Relaxed crystal structures

Sc6S5 (C2/m), relaxed in r2SCAN+rVV10:
{"group": "C2/m", "cell": {"a": 6.295, "b": 10.886, "c": 6.302, "beta": 109.51}, "sites": [["Sc", "4i", 0.2449, 0, 0.7554], ["Sc", "8j", 0.2475, 0.1692, 0.249], ["S", "2a", 0, 0, 0], ["S", "4g", 0, 0.3331, 0], ["S", "4h", 0, 0.1665, 0.5]]}

Sc5AsS4 (Immm), relaxed in r2SCAN+rVV10:
{"group": "Immm", "cell": {"a": 3.716, "b": 5.251, "c": 18.541}, "sites": [["Sc", "2a", 0, 0, 0], ["Sc", "4i", 0, 0, 0.2003], ["Sc", "4i", 0, 0, 0.3974], ["As", "2d", 0.5, 0, 0.5], ["S", "4j", 0.5, 0, 0.101], ["S", "4j", 0.5, 0, 0.2984]]}

Sc5AsS4 (C2/m), relaxed in r2SCAN+rVV10:
{"group": "C2/m", "cell": {"a": 12.294, "b": 3.716, "c": 9.081, "beta": 119.34}, "sites": [["As", "2a", 0, 0, 0], ["S", "4i", 0.7995, 0, 0.2027], ["S", "4i", 0.5991, 0, 0.4011], ["Sc", "2c", 0, 0, 0.5], ["Sc", "4i", 0.2004, 0, 0.3039], ["Sc", "4i", 0.3984, 0, 0.1024]]}

Sc6SiS5 (C2/m), relaxed in r2SCAN+rVV10:
{"group": "C2/m", "cell": {"a": 6.424, "b": 11.136, "c": 6.423, "beta": 109.43}, "sites": [["Sc", "4i", 0.2471, 0, 0.7542], ["Sc", "8j", 0.2464, 0.1642, 0.2474], ["Si", "2a", 0, 0, 0], ["S", "2d", 0, 0.5, 0.5], ["S", "4g", 0, 0.3335, 0], ["S", "4h", 0, 0.1678, 0.5]]}

Sc4GeS3 (I4/mmm), relaxed in r2SCAN+rVV10:
{"group": "I4/mmm", "cell": {"a": 5.273, "c": 10.569}, "sites": [["Sc", "4c", 0, 0.5, 0], ["Sc", "4e", 0, 0, 0.2488], ["Ge", "2a", 0, 0, 0], ["S", "2b", 0, 0, 0.5], ["S", "4d", 0, 0.5, 0.25]]}

Sc4GeS3 (C2/m), relaxed in r2SCAN+rVV10:
{"group": "C2/m", "cell": {"a": 12.377, "b": 3.728, "c": 6.476, "beta": 100.08}, "sites": [["Ge", "2a", 0, 0, 0], ["S", "4i", 0.7497, 0, 0.254], ["S", "2d", 0, 0.5, 0.5], ["Sc", "4i", 0.1228, 0, 0.3744], ["Sc", "4i", 0.3747, 0, 0.1256]]}

ScS (Fm-3m), relaxed in PBEsol:
{"group": "Fm-3m", "cell": {"a": 5.147}, "sites": [["Sc", "4a", 0, 0, 0], ["S", "4b", 0.5, 0.5, 0.5]]}
